Relaxed structures: amorphous Fe66P16B10Nb8

A learned potential made each cell by melting and quenching, and DFT then relaxed it at 0 K.

A cell of the glass, with its volume free (10 B, 66 Fe, 8 Nb and 16 P atoms), relaxed in r2SCAN:
100
Lattice="10.544 0 0 0 10.544 0 0 0 10.544" pbc="T T T"
P 3.527 3.246 0.04
Fe 6.722 2.199 0.131
Fe 1.157 3.645 0.165
Fe 2.016 1.407 0.425
P 7.177 4.421 0.379
B 8.73 1.267 0.529
Fe 10.19 10.076 0.471
Fe 3.4 7.945 0.715
Fe 7.033 10.465 0.814
Fe 0.566 7.782 1.01
P 4.653 9.773 0.98
Fe 4.569 1.415 1.102
P 4.874 6.177 1.061
Fe 6.041 8.055 1.232
B 10.145 3.992 1.531
Fe 10.516 1.722 1.627
Fe 2.232 9.906 1.574
P 9.329 6.469 1.719
Fe 1.051 5.528 1.981
Fe 7.153 6.069 2.023
Fe 8.398 8.529 1.994
Nb 5.388 3.894 2.053
Fe 2.742 3.555 2.204
B 6.319 1.599 2.442
Nb 8.259 2.945 2.402
Fe 8.531 0.353 2.525
P 2.099 1.415 2.746
P 2.06 8.005 2.842
Fe 3.469 5.886 2.874
Fe 0.127 9.708 2.985
Fe 5.927 9.968 2.992
Fe 0.642 3.312 3.255
B 6.567 7.914 3.261
Fe 4.475 1.522 3.508
Fe 10.437 7.395 3.522
Fe 9.548 4.996 3.554
Fe 4.335 8.126 3.588
B 7.436 4.789 3.655
Fe 8.035 6.752 4.092
Fe 1.64 5.244 4.277
Fe 10.176 1.171 4.36
Fe 6.433 3.218 4.365
Fe 3.899 3.774 4.353
Fe 5.709 5.734 4.367
Fe 8.386 9.183 4.413
Nb 2.536 10.224 4.394
Fe 7.053 0.898 4.466
Fe 1.782 7.762 5.163
B 5.291 1.977 5.279
Fe 6.083 8.079 5.321
P 8.453 2.397 5.428
Fe 4.882 10.398 5.545
Fe 3.79 6.078 5.651
Fe 9.862 6.583 5.657
Fe 0.056 9.387 5.674
P 1.576 1.7 5.76
Nb 0.003 3.755 5.946
Fe 7.735 4.502 5.918
P 3.869 8.385 5.91
Fe 3.708 1.796 6.276
P 7.588 6.711 6.272
Fe 8.803 0.363 6.381
Fe 2.597 3.928 6.366
P 1.33 5.913 6.413
P 6.913 9.895 6.406
Fe 5.166 3.9 6.521
Fe 6.387 1.688 7.108
Fe 8.65 8.461 7.265
Nb 2.373 9.991 7.267
Fe 0.099 1.292 7.355
Fe 5.757 6.091 7.392
Fe 0.532 7.681 7.551
Fe 8.638 2.673 7.742
Fe 2.981 7.256 7.731
Fe 5.115 9.077 7.811
B 4.284 0.655 7.863
P 3.738 5.116 8.123
Nb 9.12 5.637 8.07
Fe 10.362 9.767 8.333
Nb 2.286 2.346 8.431
Fe 6.913 4.03 8.485
Fe 1.424 5.198 8.459
P 10.529 3.543 8.643
Nb 8.166 0.279 8.939
Fe 4.896 2.372 8.925
B 3.551 8.551 9.15
B 1.355 0.274 9.272
Fe 5.667 0.2 9.405
Fe 5.072 7.188 9.449
B 0.704 6.891 9.454
Fe 1.596 8.721 9.644
P 6.981 8.677 9.635
Fe 10.36 1.522 9.688
Fe 9.384 8.026 9.695
Fe 3.411 10.472 9.717
Fe 5.101 4.708 9.836
Fe 7.42 6.436 9.969
Fe 9.006 3.327 10.37
Fe 10.229 5.503 10.454
Fe 2.618 5.74 10.528

A cell of the glass, with its volume free (10 B, 66 Fe, 8 Nb and 16 P atoms), relaxed in r2SCAN:
100
Lattice="10.5503 0 0 0 10.5503 0 0 0 10.5503" pbc="T T T"
P 3.92 1.825 0.037
Fe 1.225 7.984 0.115
Fe 6.129 8.569 0.089
Fe 3.668 8.798 0.131
Nb 1.668 0.34 0.256
Fe 9.096 0.858 0.279
B 7.897 5.438 0.373
Fe 8.417 9.015 0.512
Fe 6.262 2.004 0.608
Fe 8.873 3.541 0.555
P 4.799 6.879 1.03
Fe 6.276 4.448 1.115
Nb 9.909 6.421 1.146
Fe 2.576 5.931 1.379
Nb 2.548 2.832 1.818
P 2.326 9.112 1.918
Fe 6.693 10.387 1.929
Fe 4.011 0.372 1.967
B 8.213 4.784 2.047
Nb 10.311 9.603 2.043
Fe 10.532 1.795 2.101
B 7.387 3.101 2.08
Nb 7.159 7.004 2.077
Fe 0.292 4.317 2.217
P 4.324 4.453 2.375
Fe 4.893 8.708 2.511
P 8.543 0.908 2.715
Fe 1.28 7.435 3.038
Fe 5.617 2.33 3.084
Fe 1.628 0.412 3.224
P 9.429 7.719 3.417
Fe 8.896 3.02 3.494
Fe 6.538 4.681 3.474
Fe 2.176 5.237 3.708
Fe 9.05 5.622 3.68
Fe 4.544 6.319 3.662
Fe 8.105 9.491 3.74
P 3.452 1.467 4.1
Fe 1.188 2.626 4.129
Fe 3.061 9.117 4.072
Fe 5.29 10.527 4.16
Fe 3.815 3.734 4.517
Fe 10.045 0.783 4.611
P 0.006 4.443 4.61
B 2.821 7.145 4.65
B 6.47 3.123 4.865
Fe 0.177 9.045 4.942
Fe 7.44 1.201 4.956
Nb 7.616 7.018 5.283
P 6.612 9.244 5.33
Fe 8.085 4.245 5.386
Fe 0.912 6.743 5.402
Fe 4.736 7.988 5.398
Fe 5.611 4.915 5.73
Fe 4.991 2.038 5.8
Fe 9.976 2.712 6.147
Fe 1.66 4.457 6.083
Fe 3.857 10.422 6.225
Fe 3.436 6.006 6.324
Fe 8.664 9.51 6.271
P 1.354 10.404 6.324
Fe 2.462 8.393 6.446
Fe 9.834 5.443 6.519
Nb 2.305 2.119 6.6
B 3.914 3.834 6.609
Fe 6.235 0.107 7.043
P 8.64 1.067 7.025
Fe 6.958 2.776 6.969
P 9.505 7.576 7.135
P 5.498 6.845 7.236
Fe 7.312 5.617 7.411
P 8.719 4.001 7.649
Fe 5.09 4.733 8.083
Nb 1.112 6.435 8.134
Fe 0.551 9.197 8.078
Fe 0.421 3.728 8.212
Fe 4.822 8.807 8.223
Fe 4.605 2.313 8.281
Fe 2.777 4.42 8.254
Fe 0.395 0.997 8.423
Fe 7.418 7.892 8.376
Fe 2.989 0.076 8.475
Fe 8.669 10.141 8.729
P 2.569 8.366 8.766
Fe 6.929 1.353 8.943
Fe 9.031 2.346 8.942
B 6.614 9.732 8.923
Fe 9.05 5.635 9.165
Fe 2.223 2.482 9.328
Fe 6.972 3.886 9.41
Fe 9.714 7.868 9.468
Fe 3.488 6.408 9.631
Fe 6.161 6.207 9.812
Fe 5.05 0.08 9.89
B 10.317 9.73 10.112
Fe 1.179 4.829 10.345
Fe 4.185 4.155 10.354
B 7.978 7.115 10.406
B 7.121 10.541 10.443
P 0.353 2.578 10.529

A cell of the glass, with its volume free (10 B, 66 Fe, 8 Nb and 16 P atoms), relaxed in r2SCAN:
100
Lattice="10.5242 0 0 0 10.5242 0 0 0 10.5242" pbc="T T T"
Fe 8.921 4.821 0.241
Fe 2.814 3.279 0.261
Fe 3.784 5.569 0.344
Fe 9.711 7.215 0.35
Fe 6.44 5.659 0.456
Nb 7.245 8.51 0.547
Fe 1.293 5.936 0.6
B 10.418 1.669 0.689
Fe 8.315 0.611 0.782
B 9.394 9.278 0.887
Fe 1.77 0.846 1.062
Fe 0.984 8.745 1.12
P 5.044 3.682 1.215
Fe 4.868 7.551 1.189
Fe 3.279 9.585 1.346
B 8.115 6.461 1.531
Fe 8.917 2.789 1.557
Fe 6.399 1.844 1.851
Fe 5.519 10.055 1.952
Nb 0.87 3.117 2.395
Nb 3.641 1.771 2.525
Fe 2.565 7.349 2.499
Fe 3.169 4.431 2.563
Nb 7.26 4.409 2.602
Fe 9.625 5.415 2.582
Fe 9.396 7.971 2.593
Nb 10.325 0.25 2.65
Fe 5.049 5.669 2.67
P 1.274 5.555 2.932
B 4.313 8.57 2.891
Fe 7.736 10.158 2.952
Nb 6.649 7.592 3.23
B 0.813 8.659 3.206
B 9.302 3.417 3.474
Fe 2.553 9.672 3.591
P 5.726 1.002 3.824
Fe 7.748 2.029 4.04
P 1.733 1.283 4.168
Fe 5.228 3.284 4.154
P 8.468 6.206 4.351
Fe 4.231 7.102 4.373
B 4.11 4.932 4.475
Fe 5.084 9.528 4.459
Fe 0.358 7.189 4.573
Fe 2.541 3.368 4.663
Fe 0.093 4.603 4.698
P 8.962 0.294 4.853
Fe 10.296 2.238 4.94
Fe 2.349 5.857 4.896
Fe 8.809 8.391 4.961
Fe 6.168 5.462 5.055
Fe 0.433 9.617 5.141
Fe 8.278 4.032 5.312
Fe 3.879 1.069 5.36
P 6.818 8.929 5.714
Fe 2.907 8.867 5.822
B 2.093 0.177 5.942
Fe 6.246 0.678 6.111
Fe 6.163 3.269 6.371
Fe 9.498 5.877 6.398
B 3.373 6.904 6.363
P 1.447 4.604 6.537
B 4.707 9.669 6.505
Fe 3.821 4.041 6.557
Fe 5.248 7.563 6.556
Fe 8.25 1.946 6.706
Fe 1.834 2.132 6.746
Fe 8.781 9.951 6.928
Fe 1.473 6.888 7.003
P 10.077 8.056 6.96
Fe 10.165 3.397 7.143
P 5.613 5.446 7.318
Fe 7.696 7.311 7.261
Fe 1.063 9.85 7.553
Fe 3.479 0.351 7.714
P 10.151 1.157 7.846
Fe 3.506 8.452 8.07
Nb 7.724 4.431 8.229
Nb 6.332 9.489 8.188
Fe 5.751 1.853 8.293
Fe 3.522 6.115 8.374
P 3.501 2.536 8.481
Fe 2.01 4.276 8.658
Fe 7.95 0.883 8.831
Fe 10.373 5.577 8.779
Fe 9.088 8.704 9.032
Fe 1.404 1.795 9.232
Fe 5.613 6.985 9.153
Fe 1.007 7.797 9.175
Fe 4.978 4.123 9.252
Fe 9.416 2.599 9.543
P 8.007 6.609 9.456
Fe 2.263 9.893 9.667
Fe 4.715 9.313 10.029
Fe 10.386 10.474 10.059
P 6.246 0.493 10.329
Fe 4.003 1.148 10.366
Fe 6.979 3.005 10.366
P 0.547 3.818 10.417
P 2.932 7.685 10.402

A cell of the glass, with its volume free (10 B, 66 Fe, 8 Nb and 16 P atoms), relaxed in r2SCAN:
100
Lattice="10.5612 0 0 0 10.5612 0 0 0 10.5612" pbc="T T T"
Fe 3.277 6.539 0.189
Fe 2.114 8.921 0.218
Fe 4.86 2.126 0.326
B 4.159 8.397 0.282
Fe 0.815 3.061 0.438
Fe 3.185 3.981 0.442
Fe 10.021 8.152 0.428
Fe 3.944 10.505 0.41
Fe 5.476 4.599 0.508
Fe 1.12 0.575 0.559
P 7.155 1.791 0.709
Nb 8.358 3.904 0.817
B 2.811 1.825 0.989
P 1.351 7.15 1.219
Fe 10.312 5.658 1.435
Nb 7.594 6.779 1.44
Fe 5.858 8.854 1.435
B 10.057 2.052 1.463
P 5.118 6.628 1.568
Nb 8.218 9.77 1.77
Fe 5.687 0.53 2.057
P 1.635 4.492 2.14
Fe 3.435 8.153 2.363
Fe 6.25 2.8 2.521
P 10.448 0.562 2.65
Fe 3.911 2.776 2.597
Fe 0.949 9.112 2.561
Fe 3.067 0.146 2.729
Fe 8.46 1.711 2.672
Fe 3.737 5.333 2.735
Fe 1.555 2.125 2.751
Fe 10.232 3.541 3.006
P 8.701 5.202 2.962
Fe 9.634 7.566 3.104
Fe 6.203 5.009 3.19
Fe 1.677 6.747 3.463
Fe 5.509 7.282 3.675
P 7.499 8.492 3.843
B 4.711 1.158 3.854
Fe 5.265 9.637 3.981
Fe 9.317 9.894 4.111
Fe 6.852 1.133 4.229
Fe 2.226 4.243 4.302
Fe 8.021 3.561 4.416
Fe 10.399 5.634 4.482
B 0.448 8.356 4.498
Fe 7.846 6.294 4.699
Fe 2.562 8.699 4.703
Nb 1.115 0.388 4.831
Fe 5.361 3.106 4.751
B 3.574 0.017 4.884
Fe 3.153 2.068 4.942
Fe 3.77 6.416 5.108
Fe 9.112 1.529 5.287
Fe 0.327 3.323 5.381
Fe 9.134 8.089 5.727
Fe 6.405 7.794 5.792
Fe 7.41 10.076 5.856
Fe 5.209 0.818 6.002
P 3.768 4.23 6.034
B 9.681 10.295 6.107
Fe 1.567 5.603 6.288
Fe 4.448 9.073 6.32
Nb 6.251 4.989 6.353
Fe 7.2 2.554 6.528
Fe 9.35 5.332 6.61
Fe 0.653 8.932 6.568
P 2.63 7.678 6.818
Fe 2.775 0.317 6.947
Fe 2.116 2.883 6.933
P 9.433 2.927 7.072
Fe 0.314 1.172 7.229
Fe 4.622 2.646 7.564
P 5.258 6.995 7.602
P 6.74 0.83 7.844
Fe 7.6 6.842 7.774
Fe 8.645 9.893 7.886
P 9.637 7.812 7.986
Fe 6.189 9.096 7.998
Fe 0.548 4.201 8.167
Nb 3.537 5.298 8.375
Fe 8.334 4.228 8.47
Fe 4.637 0.436 8.624
Nb 1.298 7.206 8.785
Fe 3.738 8.516 8.771
Fe 0.404 9.88 8.81
Fe 6.536 2.813 9.225
P 2.453 10.504 9.194
Fe 2.607 2.24 9.373
B 4.503 3.501 9.434
Nb 9.471 1.952 9.498
Fe 9.406 6.188 9.642
P 7.156 5.538 9.745
Fe 7.725 8.298 9.842
B 10.043 4.246 9.933
Fe 5.586 7.094 9.883
Fe 6.885 0.103 9.987
B 5.481 9.206 9.975
P 9.196 10.114 10.122
Fe 1.29 5.25 10.219
